Relaxed structures from a DFT study of gaseous Ni(OAc); name: (acetato)nickel

They can include metastable forms and fragments. An ion may have rearranged or come apart. Learned potentials proposed many of the starting structures.

The neutral form of Ni(OAc) (2 C, 3 H, 1 Ni and 2 O atoms, doublet), relaxed in ωB97X-D3(BJ):
8
pbc="F F F"
Ni -1.611 -0.256 2.222
O -1.496 0.223 0.277
C -0.262 -0.061 0.349
C 0.62 0.094 -0.859
O 0.23 -0.456 1.45
H 1.449 -0.611 -0.814
H 0.04 -0.04 -1.771
H 1.03 1.108 -0.855

The cation of Ni(OAc) (2 C, 3 H, 1 Ni and 2 O atoms, charge +1, triplet), relaxed in ωB97X-D3(BJ):
8
pbc="F F F"
Ni -1.571 -0.233 2.17
O -1.499 0.229 0.321
C -0.247 -0.055 0.328
C 0.619 0.084 -0.861
O 0.189 -0.451 1.47
H 1.439 -0.632 -0.812
H 0.03 -0.036 -1.769
H 1.039 1.095 -0.847

The anion of Ni(OAc) (2 C, 3 H, 1 Ni and 2 O atoms, charge -1, triplet), relaxed in ωB97X-D3(BJ):
8
pbc="F F F"
Ni 1.777 -2.135 -1.158
O 0.182 -1.456 0.303
C 0.267 -0.292 -0.172
C -0.644 0.779 0.42
O 1.049 0.028 -1.104
H -0.524 0.801 1.506
H -1.685 0.516 0.209
H -0.422 1.759 -0.003
